Relaxed structures from a DFT study of interstitial H at the intrinsic stacking fault on (111) in SiC (F-43m)

They can include metastable forms, forms that only their symmetry keeps from distorting, and reference structures, such as a clean host or a free molecule. Many lattices were held, and may come from another functional. Learned potentials proposed many of the starting structures, and made any amorphous part.

A periodic cell with the fault and a point defect at one site (132 C, 1 H and 132 Si atoms, charge +1), relaxed in r2SCAN:
265
Lattice="9.2362 -5.3325 0 0 10.6651 0 0 0 27.6685" pbc="T T T"
H 1.544 1.711 1.256
C 9.233 -5.328 1.885
C 7.688 -2.665 1.884
C 3.081 0.005 1.885
C 6.157 -0.002 1.879
C 1.538 2.607 1.917
C 4.625 2.667 1.883
C 7.7 2.662 1.878
C 0 5.32 1.87
C 3.077 5.32 1.87
C 6.156 5.331 1.879
C 1.539 7.999 1.879
C 4.614 7.994 1.878
Si 4.622 -0.897 2.514
Si 7.691 -0.889 2.515
Si 6.168 1.772 2.515
Si 4.623 4.443 2.515
Si 7.691 4.436 2.514
Si 1.539 4.468 2.495
Si 0.002 7.109 2.51
Si 3.076 7.109 2.511
Si 6.146 7.105 2.515
Si 1.538 9.772 2.519
Si 9.163 -3.579 2.573
Si 3.151 1.754 2.574
C 9.226 -3.565 4.423
C 4.618 -0.896 4.396
C 7.696 -0.894 4.395
C 3.087 1.767 4.423
C 6.158 1.771 4.397
C 1.538 4.417 4.371
C 4.617 4.438 4.395
C 7.695 4.436 4.396
C 0 7.101 4.391
C 3.077 7.101 4.391
C 6.155 7.103 4.397
C 1.538 9.77 4.398
Si 6.157 -1.785 5.031
Si 9.229 -1.782 5.034
Si 1.538 0.875 5.041
Si 4.63 0.875 5.044
Si 7.697 0.883 5.03
Si 6.157 3.547 5.031
Si 9.234 3.546 5.029
Si 3.084 3.55 5.034
Si 1.538 6.212 5.02
Si 4.616 6.215 5.03
Si 7.684 6.207 5.044
Si 3.079 8.879 5.029
C 6.158 -1.783 6.91
C 1.539 0.882 6.915
C 4.621 0.881 6.917
C 7.697 0.883 6.909
C 6.156 3.549 6.91
C 9.235 3.548 6.908
C 0 3.55 6.91
C 3.077 3.551 6.909
C 1.539 6.21 6.901
C 4.617 6.216 6.91
C 7.693 6.213 6.917
C 3.079 8.881 6.908
Si 7.695 -2.672 7.543
Si 3.079 -0.008 7.545
Si 6.16 -0.007 7.546
Si 1.539 2.661 7.544
Si 4.618 2.661 7.543
Si 7.696 2.661 7.542
Si -0.001 5.328 7.541
Si 3.078 5.328 7.542
Si 6.154 5.326 7.546
Si 9.234 5.325 7.545
Si 1.539 7.991 7.538
Si 4.618 7.993 7.542
C 7.697 -2.67 9.423
C 3.078 -0.005 9.424
C 6.158 -0.005 9.425
C 1.539 2.662 9.423
C 4.617 2.662 9.423
C 7.696 2.662 9.422
C 0 5.329 9.421
C 3.078 5.329 9.422
C 6.156 5.328 9.425
C 9.235 5.328 9.424
C 1.539 7.993 9.419
C 4.618 7.995 9.422
Si 4.618 -0.893 10.054
Si 7.697 -0.893 10.053
Si -0.001 1.773 10.053
Si 3.078 1.773 10.053
Si 6.157 1.774 10.053
Si 1.539 4.44 10.053
Si 4.616 4.44 10.053
Si 7.696 4.439 10.053
Si -0.001 7.106 10.052
Si 3.078 7.106 10.052
Si 6.157 7.106 10.053
Si 1.539 9.771 10.052
C 4.618 -0.891 11.935
C 7.697 -0.892 11.935
C -0.001 1.775 11.934
C 3.078 1.775 11.934
C 6.157 1.775 11.934
C 1.539 4.441 11.934
C 4.617 4.441 11.935
C 7.696 4.441 11.935
C -0.001 7.107 11.933
C 3.078 7.108 11.934
C 6.157 7.108 11.934
C 1.539 9.773 11.934
Si 6.157 -1.78 12.567
Si 1.539 0.886 12.567
Si 4.618 0.886 12.567
Si 7.696 0.886 12.567
Si 0 3.553 12.567
Si 3.078 3.553 12.567
Si 6.157 3.553 12.567
Si 1.539 6.219 12.567
Si 4.617 6.219 12.567
Si 7.696 6.219 12.567
Si -0.001 8.885 12.567
Si 3.078 8.885 12.567
C 7.696 -4.444 14.456
C 3.078 -1.778 14.456
C 6.157 -1.778 14.456
C 1.539 0.888 14.456
C 4.617 0.888 14.456
C 7.696 0.888 14.456
C 0 3.554 14.456
C 3.078 3.554 14.456
C 6.157 3.555 14.456
C 1.539 6.221 14.456
C 4.617 6.221 14.456
C 0 8.887 14.456
Si 6.157 -3.555 15.085
Si 1.539 -0.889 15.086
Si 4.617 -0.889 15.085
Si 7.696 -0.889 15.085
Si -0.001 1.777 15.085
Si 3.078 1.777 15.085
Si 6.157 1.777 15.085
Si 1.539 4.444 15.085
Si 4.617 4.444 15.085
Si 7.696 4.444 15.085
Si -0.001 7.11 15.085
Si 3.078 7.11 15.085
C 6.156 -3.553 16.977
C 9.235 -3.553 16.976
C 1.538 -0.887 16.977
C 4.617 -0.887 16.977
C 7.695 -0.887 16.977
C 3.077 1.779 16.977
C 6.156 1.779 16.977
C 9.235 1.779 16.977
C 1.538 4.446 16.977
C 4.617 4.446 16.976
C 7.696 4.445 16.976
C 3.077 7.112 16.977
Si 7.696 -4.442 17.599
Si 3.077 -1.776 17.6
Si 6.156 -1.776 17.6
Si 9.235 -1.776 17.599
Si 1.538 0.891 17.6
Si 4.617 0.891 17.6
Si 7.695 0.891 17.6
Si 3.077 3.557 17.599
Si 6.156 3.557 17.599
Si 9.235 3.557 17.6
Si 1.538 6.223 17.6
Si 4.617 6.223 17.6
C 7.695 -4.44 19.488
C 3.077 -1.774 19.488
C 6.155 -1.773 19.488
C 9.234 -1.773 19.487
C 1.537 0.892 19.488
C 4.616 0.893 19.488
C 7.695 0.893 19.488
C 3.077 3.559 19.488
C 6.156 3.559 19.488
C 9.234 3.559 19.488
C 1.538 6.225 19.488
C 4.617 6.225 19.488
Si 9.234 -5.329 20.11
Si 4.616 -2.662 20.111
Si 7.695 -2.662 20.11
Si 3.077 0.004 20.11
Si 6.155 0.005 20.11
Si 9.234 0.005 20.11
Si 1.537 2.67 20.109
Si 4.617 2.671 20.11
Si 7.695 2.67 20.111
Si 3.077 5.337 20.11
Si 6.156 5.337 20.11
Si 1.538 8.003 20.111
C 9.234 -5.328 22.002
C 4.616 -2.661 22.003
C 7.694 -2.66 22.001
C 3.076 0.005 22.003
C 6.154 0.007 22.001
C 9.233 0.006 22.002
C 1.537 2.672 22.001
C 4.616 2.672 22.001
C 7.695 2.672 22.003
C 3.077 5.339 22.002
C 6.157 5.339 22.001
C 1.537 8.004 22.003
Si 6.155 -3.549 22.622
Si 9.233 -3.55 22.618
Si 1.537 -0.884 22.621
Si 4.616 -0.883 22.623
Si 7.692 -0.881 22.619
Si 3.078 1.783 22.618
Si 6.155 1.784 22.622
Si 9.234 1.784 22.623
Si 7.695 4.449 22.623
Si 1.537 4.451 22.617
Si 4.618 4.451 22.618
Si 3.077 7.117 22.623
C 6.156 -3.547 24.516
C 9.233 -3.548 24.513
C 1.538 -0.883 24.517
C 4.616 -0.881 24.517
C 7.69 -0.878 24.512
C 3.078 1.785 24.514
C 6.155 1.786 24.516
C 9.234 1.785 24.517
C 1.538 4.452 24.513
C 4.622 4.454 24.512
C 7.695 4.451 24.517
C 3.077 7.118 24.517
Si 7.692 -4.438 25.136
Si 3.078 -1.77 25.139
Si 6.154 -1.771 25.139
Si 9.226 -1.765 25.113
Si 1.537 0.893 25.121
Si 4.619 0.895 25.137
Si 7.694 0.899 25.137
Si 3.086 3.567 25.113
Si 6.157 3.561 25.139
Si 9.233 3.562 25.139
Si 1.538 6.232 25.136
Si 4.618 6.231 25.136
C 7.692 -4.437 27.031
C 3.077 -1.768 27.033
C 6.158 -1.771 27.033
C 9.218 -1.756 27.019
C 1.538 0.908 27.029
C 4.62 0.895 27.031
C 7.694 0.899 27.03
C 3.095 3.576 27.019
C 6.155 3.561 27.034
C 1.538 6.231 27.03
C 4.619 6.231 27.03
C 0 8.898 27.033
Si 1.538 2.73 27.494
Si 4.618 -2.659 27.658
Si 7.687 -2.667 27.66
Si 3.091 0.005 27.656
Si 6.159 0.005 27.659
Si 9.231 0.022 27.651
Si 4.626 2.665 27.66
Si 7.695 2.674 27.659
Si 6.153 5.337 27.66
Si 9.221 5.337 27.656
Si 3.082 5.354 27.651
Si 1.539 8.009 27.659

A periodic cell with the fault and a point defect at one site (132 C, 1 H and 132 Si atoms, charge +1), relaxed in r2SCAN:
265
Lattice="9.2362 -5.3325 0 0 10.6651 0 0 0 27.6685" pbc="T T T"
H 0.836 0.466 1.26
C 4.619 -2.666 1.879
C 7.692 -2.659 1.883
C 0.05 0.031 1.917
C 3.075 -0.004 1.885
C 6.159 0.006 1.878
C 1.534 2.667 1.884
C 4.618 2.667 1.878
C 7.707 2.673 1.869
C 0.001 5.334 1.879
C 3.084 5.332 1.878
C 6.169 5.338 1.869
C 1.542 7.992 1.883
Si 6.155 -3.55 2.515
Si 4.627 -0.889 2.514
Si 7.696 -0.876 2.515
Si 3.083 1.78 2.519
Si 6.157 1.781 2.51
Si 4.621 4.442 2.51
Si 7.676 4.431 2.495
Si 1.544 4.453 2.514
Si 0.003 7.106 2.515
Si 3.089 7.104 2.515
Si 9.22 -3.48 2.572
Si 1.596 9.724 2.575
C 6.161 -3.552 4.395
C 1.552 -0.892 4.423
C 4.624 -0.886 4.396
C 7.701 -0.884 4.396
C 0.003 1.791 4.422
C 3.083 1.781 4.397
C 6.164 1.783 4.391
C 1.545 4.448 4.396
C 4.626 4.448 4.391
C 7.719 4.457 4.371
C 0.004 7.113 4.395
C 3.085 7.112 4.397
Si 7.697 -4.436 5.033
Si 3.096 -1.781 5.043
Si 6.163 -1.774 5.03
Si 1.55 0.896 5.04
Si 4.625 0.892 5.029
Si 7.7 0.893 5.03
Si 0.005 3.573 5.043
Si 3.085 3.56 5.029
Si 6.165 3.56 5.019
Si 1.545 6.225 5.03
Si 4.623 6.223 5.03
Si 0.006 8.884 5.034
C 7.7 -4.442 6.909
C 3.086 -1.776 6.917
C 6.162 -1.775 6.909
C 1.544 0.892 6.914
C 4.623 0.892 6.908
C 7.7 0.892 6.909
C 0.004 3.562 6.916
C 3.083 3.559 6.908
C 6.166 3.561 6.901
C 1.543 6.225 6.909
C 4.622 6.224 6.909
C 0.002 8.891 6.909
Si 4.625 -2.665 7.545
Si 7.7 -2.663 7.543
Si 0.003 0.003 7.543
Si 3.085 0.003 7.544
Si 6.162 0.003 7.542
Si 1.545 2.671 7.544
Si 4.624 2.67 7.537
Si 7.7 2.669 7.542
Si 0.003 5.339 7.545
Si 3.082 5.336 7.542
Si 6.161 5.335 7.541
Si 1.544 8.001 7.543
C 4.622 -2.665 9.424
C 7.7 -2.665 9.422
C 0.003 0.002 9.422
C 3.083 0.003 9.423
C 6.16 0.002 9.422
C 1.543 2.669 9.423
C 4.622 2.669 9.419
C 7.699 2.669 9.421
C 0.003 5.336 9.424
C 3.081 5.335 9.422
C 6.16 5.334 9.421
C 1.542 8.001 9.422
Si 6.161 -3.554 10.053
Si 1.542 -0.886 10.052
Si 4.622 -0.887 10.053
Si 7.7 -0.886 10.052
Si 0.003 1.78 10.052
Si 3.083 1.781 10.052
Si 6.16 1.78 10.051
Si 1.542 4.447 10.053
Si 4.621 4.446 10.051
Si 7.699 4.446 10.052
Si 0.002 7.113 10.053
Si 3.082 7.112 10.052
C 6.16 -3.554 11.934
C 1.541 -0.887 11.934
C 4.62 -0.887 11.934
C 7.699 -0.887 11.934
C 0.002 1.779 11.934
C 3.081 1.78 11.933
C 6.159 1.779 11.933
C 1.541 4.446 11.934
C 4.62 4.445 11.933
C 7.699 4.445 11.934
C 0.002 7.112 11.934
C 3.08 7.112 11.934
Si 7.699 -4.442 12.567
Si 3.08 -1.776 12.567
Si 6.159 -1.776 12.567
Si 1.541 0.891 12.566
Si 4.62 0.89 12.567
Si 7.698 0.89 12.567
Si 0.001 3.557 12.567
Si 3.08 3.557 12.567
Si 6.159 3.557 12.566
Si 1.541 6.223 12.567
Si 4.62 6.223 12.567
Si 0.002 8.889 12.567
C 7.697 -4.443 14.455
C 3.079 -1.777 14.455
C 6.157 -1.777 14.455
C 1.54 0.89 14.455
C 4.618 0.889 14.455
C 7.697 0.889 14.455
C 0 3.556 14.455
C 3.079 3.556 14.455
C 6.157 3.556 14.455
C 1.539 6.222 14.455
C 4.618 6.222 14.455
C 0 8.888 14.455
Si 6.157 -3.555 15.085
Si 1.539 -0.888 15.085
Si 4.618 -0.888 15.085
Si 7.696 -0.888 15.085
Si 0 1.778 15.085
Si 3.079 1.778 15.085
Si 6.157 1.778 15.085
Si 1.539 4.444 15.085
Si 4.618 4.444 15.085
Si 7.697 4.444 15.085
Si 0 7.111 15.085
Si 3.078 7.111 15.085
C 9.234 -3.555 16.976
C 4.616 -0.889 16.976
C 7.695 -0.889 16.976
C 3.077 1.777 16.976
C 6.155 1.777 16.976
C 9.234 1.777 16.976
C 1.537 4.444 16.976
C 4.616 4.444 16.976
C 7.695 4.444 16.976
C 3.076 7.11 16.976
C 6.155 7.11 16.976
C 1.537 9.776 16.976
Si 6.155 -1.778 17.599
Si 9.234 -1.778 17.599
Si 1.537 0.889 17.599
Si 4.616 0.889 17.599
Si 7.694 0.888 17.599
Si 3.076 3.555 17.599
Si 6.155 3.555 17.599
Si 9.234 3.555 17.599
Si 1.537 6.221 17.599
Si 4.615 6.221 17.599
Si 7.694 6.221 17.599
Si 3.076 8.887 17.599
C 6.153 -1.779 19.487
C 9.232 -1.779 19.487
C 1.535 0.888 19.488
C 4.614 0.888 19.488
C 7.693 0.887 19.487
C 3.075 3.554 19.488
C 6.153 3.554 19.487
C 9.232 3.554 19.487
C 1.535 6.22 19.487
C 4.614 6.22 19.487
C 7.692 6.22 19.487
C 3.074 8.887 19.487
Si 7.692 -2.668 20.109
Si 3.075 -0.001 20.11
Si 6.153 -0.001 20.11
Si 9.232 -0.002 20.109
Si 1.535 2.665 20.11
Si 4.614 2.665 20.11
Si 7.692 2.664 20.109
Si 3.074 5.331 20.11
Si 6.152 5.331 20.109
Si 9.232 5.331 20.109
Si 1.535 7.997 20.109
Si 4.613 7.998 20.109
C 7.69 -2.668 22.001
C 3.073 -0.002 22.002
C 6.151 -0.002 22.002
C 9.23 -0.004 22.001
C 1.534 2.665 22.002
C 4.612 2.664 22.002
C 7.691 2.663 22.001
C 3.073 5.33 22.002
C 6.151 5.331 22.001
C 9.23 5.33 22.001
C 1.533 7.996 22.001
C 4.611 7.997 22.001
Si 9.23 -3.556 22.618
Si 4.612 -0.891 22.623
Si 7.69 -0.891 22.622
Si 3.073 1.776 22.621
Si 6.151 1.774 22.623
Si 9.23 1.773 22.618
Si 1.534 4.442 22.623
Si 4.611 4.442 22.623
Si 7.69 4.441 22.617
Si 3.072 7.108 22.622
Si 6.149 7.109 22.618
Si 1.534 9.773 22.618
C 9.228 -3.557 24.513
C 4.611 -0.892 24.517
C 7.689 -0.893 24.515
C 3.073 1.776 24.516
C 6.15 1.774 24.516
C 9.229 1.769 24.512
C 1.533 4.441 24.517
C 4.61 4.441 24.516
C 7.689 4.44 24.512
C 3.071 7.107 24.515
C 6.145 7.11 24.512
C 1.533 9.772 24.513
Si 6.151 -1.779 25.138
Si 9.229 -1.777 25.136
Si 1.535 0.888 25.12
Si 4.612 0.885 25.138
Si 7.688 0.883 25.136
Si 9.229 3.542 25.113
Si 3.071 3.553 25.138
Si 6.147 3.55 25.135
Si 1.534 6.218 25.138
Si 4.608 6.218 25.136
Si 7.681 6.223 25.113
Si 3.074 8.883 25.136
C 6.152 -1.782 27.033
C 9.228 -1.778 27.031
C 1.521 0.879 27.028
C 4.608 0.885 27.033
C 7.689 0.883 27.029
C 3.07 3.55 27.033
C 9.225 3.531 27.019
C 6.148 3.551 27.029
C 1.532 6.22 27.033
C 4.608 6.219 27.03
C 7.669 6.226 27.018
C 3.074 8.882 27.03
Si 9.18 5.302 27.495
Si 7.692 -2.657 27.66
Si 3.081 -0.014 27.655
Si 6.151 -0.004 27.658
Si 9.23 0.001 27.659
Si 1.528 2.676 27.655
Si 4.609 2.662 27.659
Si 7.679 2.652 27.65
Si 3.072 5.33 27.658
Si 6.136 5.325 27.65
Si 1.544 7.992 27.66
Si 4.615 7.994 27.659

A periodic cell with the fault and a point defect at one site (132 C, 1 H and 132 Si atoms, charge +1), relaxed in r2SCAN:
265
Lattice="9.2362 -5.3325 0 0 10.6651 0 0 0 27.6685" pbc="T T T"
C 7.7 -2.669 1.871
C 3.081 -0.003 1.871
C 6.16 -0.003 1.871
C 1.542 2.664 1.871
C 4.621 2.663 1.871
C 7.7 2.663 1.871
C 0.003 5.33 1.871
C 3.082 5.33 1.871
C 6.16 5.33 1.871
C 1.542 7.996 1.871
C 4.621 7.996 1.871
C 0.003 10.662 1.871
Si 4.621 -0.891 2.498
Si 7.7 -0.891 2.498
Si 0.003 1.775 2.498
Si 3.081 1.775 2.498
Si 6.16 1.775 2.498
Si 1.542 4.441 2.498
Si 4.621 4.441 2.498
Si 7.7 4.441 2.498
Si 0.003 7.107 2.498
Si 3.081 7.107 2.498
Si 6.16 7.107 2.498
Si 1.542 9.774 2.498
C 6.16 -3.557 4.385
C 1.542 -0.891 4.385
C 4.621 -0.891 4.385
C 7.7 -0.891 4.385
C 0.003 1.775 4.384
C 3.082 1.775 4.385
C 6.16 1.775 4.385
C 1.542 4.441 4.385
C 4.621 4.441 4.385
C 7.7 4.442 4.385
C 0.003 7.108 4.385
C 3.082 7.108 4.385
Si 7.7 -4.446 5.009
Si 3.082 -1.78 5.009
Si 6.16 -1.78 5.01
Si 1.542 0.887 5.009
Si 4.621 0.886 5.009
Si 7.7 0.886 5.009
Si 0.003 3.553 5.009
Si 3.082 3.553 5.009
Si 6.16 3.553 5.009
Si 1.542 6.219 5.009
Si 4.621 6.219 5.009
Si 0.003 8.885 5.009
C 7.7 -4.446 6.898
C 3.082 -1.78 6.898
C 6.16 -1.78 6.898
C 1.542 0.887 6.898
C 4.621 0.887 6.898
C 7.7 0.887 6.898
C 0.003 3.553 6.898
C 3.082 3.553 6.898
C 6.161 3.553 6.898
C 1.542 6.219 6.898
C 4.621 6.219 6.898
C 0.003 8.886 6.898
Si 4.621 -2.669 7.52
Si 7.7 -2.668 7.521
Si 0.003 -0.002 7.521
Si 3.082 -0.002 7.52
Si 6.161 -0.002 7.521
Si 1.542 2.664 7.52
Si 4.621 2.664 7.52
Si 7.7 2.664 7.52
Si 0.003 5.33 7.521
Si 3.082 5.33 7.521
Si 6.161 5.331 7.52
Si 1.542 7.997 7.521
C 7.7 -2.668 9.412
C 0.004 -0.002 9.412
C 3.082 -0.003 9.411
C 6.161 -0.003 9.412
C 1.543 2.664 9.412
C 4.622 2.664 9.411
C 7.701 2.664 9.411
C 0.003 5.33 9.412
C 3.082 5.33 9.412
C 6.162 5.331 9.411
C 1.543 7.996 9.411
C 4.622 7.996 9.411
Si 6.161 -3.557 10.032
Si 4.622 -0.893 10.029
Si 7.701 -0.891 10.033
Si 0.003 1.775 10.032
Si 3.082 1.775 10.029
Si 6.163 1.776 10.029
Si 1.542 4.442 10.031
Si 4.623 4.442 10.03
Si 7.701 4.442 10.032
Si 0.004 7.108 10.032
Si 3.082 7.108 10.032
Si 1.543 9.773 10.03
C 6.162 -3.557 11.925
C 4.623 -0.894 11.921
C 7.701 -0.892 11.926
C 0.003 1.775 11.925
C 3.083 1.775 11.924
C 6.164 1.776 11.921
C 1.542 4.442 11.924
C 4.624 4.443 11.922
C 7.701 4.441 11.924
C 0.004 7.107 11.925
C 3.082 7.108 11.924
C 1.543 9.772 11.923
Si 3.083 -1.781 12.547
Si 6.162 -1.781 12.549
Si 1.54 0.883 12.54
Si 4.628 0.883 12.535
Si 7.701 0.886 12.55
Si 3.084 3.558 12.539
Si 6.162 3.553 12.547
Si 1.543 6.22 12.549
Si 4.622 6.221 12.548
Si 7.7 6.218 12.549
Si 0.003 8.884 12.548
Si 0.004 3.552 12.551
C 6.162 -1.78 14.448
C 1.547 0.882 14.443
C 4.636 0.878 14.433
C 7.701 0.886 14.448
C 3.089 3.555 14.44
C 6.163 3.552 14.446
C 1.544 6.219 14.448
C 4.624 6.221 14.445
C 7.701 6.217 14.448
C 0.004 8.883 14.446
C 3.084 8.883 14.446
C 0.007 3.55 14.453
Si 3.105 1.767 14.989
Si 6.162 -3.555 15.072
Si 4.622 -0.895 15.068
Si 7.701 -0.892 15.074
Si 0.002 1.769 15.067
Si 6.164 1.776 15.068
Si 1.546 4.445 15.068
Si 4.629 4.447 15.065
Si 7.702 4.44 15.073
Si 0.002 7.106 15.072
Si 3.084 7.106 15.073
Si 1.543 9.766 15.064
H 2.065 2.305 16.843
C 3.055 1.804 16.923
C 6.161 -3.545 16.968
C 4.605 -0.876 16.968
C 7.7 -0.892 16.969
C 0.011 1.764 16.976
C 6.135 1.779 16.968
C 9.227 1.767 16.968
C 1.554 4.439 16.974
C 7.701 4.441 16.969
C 4.647 4.463 16.964
C 3.081 7.105 16.969
C 1.538 9.739 16.964
Si 6.16 -1.773 17.601
Si 9.233 -1.776 17.61
Si 4.631 0.875 17.623
Si 7.69 0.882 17.601
Si 9.223 3.533 17.603
Si 6.169 3.557 17.604
Si 3.135 3.659 17.64
Si 1.536 6.226 17.602
Si 4.628 6.239 17.602
Si 7.688 6.217 17.603
Si 3.083 8.872 17.605
Si 1.465 0.776 17.652
C 6.156 -1.777 19.482
C 1.54 0.878 19.496
C 4.606 0.893 19.483
C 7.693 0.886 19.482
C 9.235 3.55 19.484
C 0 3.553 19.485
C 3.086 3.557 19.491
C 6.16 3.553 19.484
C 1.539 6.219 19.483
C 4.62 6.222 19.484
C 7.696 6.219 19.484
C 3.079 8.883 19.485
Si 4.62 -2.668 20.121
Si 7.695 -2.668 20.119
Si 3.08 -0.013 20.129
Si 6.159 -0.003 20.118
Si 9.235 0 20.119
Si 1.536 2.668 20.117
Si 4.626 2.669 20.127
Si 7.696 2.662 20.121
Si 3.08 5.344 20.127
Si 6.158 5.331 20.121
Si 9.224 5.321 20.129
Si 1.539 7.995 20.121
C 7.697 -2.669 21.998
C 3.079 -0.004 22.002
C 6.155 -0.001 21.996
C 1.542 2.662 21.994
C 4.619 2.664 22.001
C 7.697 2.663 22
C 0 5.33 21.997
C 3.08 5.331 22.002
C 6.158 5.33 22
C 1.54 7.996 22
C 4.619 7.996 22
C 0 10.661 22.003
Si 4.62 -0.893 22.634
Si 7.697 -0.891 22.631
Si 0 1.775 22.631
Si 3.08 1.774 22.633
Si 6.159 1.775 22.634
Si 1.539 4.441 22.631
Si 4.62 4.442 22.634
Si 7.696 4.439 22.635
Si 0.001 7.107 22.633
Si 3.08 7.109 22.634
Si 6.159 7.107 22.633
Si 1.54 9.772 22.635
C 4.619 -0.892 24.513
C 7.697 -0.891 24.511
C 0.001 1.775 24.511
C 3.08 1.775 24.511
C 6.159 1.775 24.513
C 1.54 4.44 24.51
C 4.619 4.441 24.513
C 7.698 4.441 24.513
C 0.001 7.107 24.512
C 3.08 7.108 24.513
C 6.159 7.107 24.512
C 1.54 9.773 24.513
Si 6.159 -1.78 25.144
Si 1.54 0.886 25.144
Si 4.619 0.886 25.144
Si 7.698 0.886 25.144
Si 0.001 3.553 25.143
Si 3.08 3.552 25.144
Si 6.159 3.552 25.145
Si 1.541 6.218 25.144
Si 4.62 6.219 25.144
Si 7.698 6.219 25.144
Si 0.001 8.884 25.144
Si 3.08 8.885 25.145
C 6.16 -1.78 27.026
C 1.541 0.886 27.026
C 4.62 0.886 27.026
C 7.699 0.886 27.026
C 0.002 3.552 27.025
C 3.081 3.552 27.026
C 6.159 3.552 27.026
C 1.541 6.218 27.026
C 4.62 6.219 27.026
C 7.699 6.219 27.026
C 0.002 8.885 27.026
C 3.081 8.885 27.026
Si 7.699 -2.669 27.655
Si 3.081 -0.003 27.655
Si 6.16 -0.003 27.655
Si 1.541 2.664 27.655
Si 4.62 2.663 27.655
Si 7.699 2.663 27.656
Si 0.002 5.33 27.655
Si 3.081 5.33 27.655
Si 6.16 5.33 27.655
Si 1.541 7.996 27.655
Si 4.62 7.996 27.656
Si 0.002 10.662 27.655
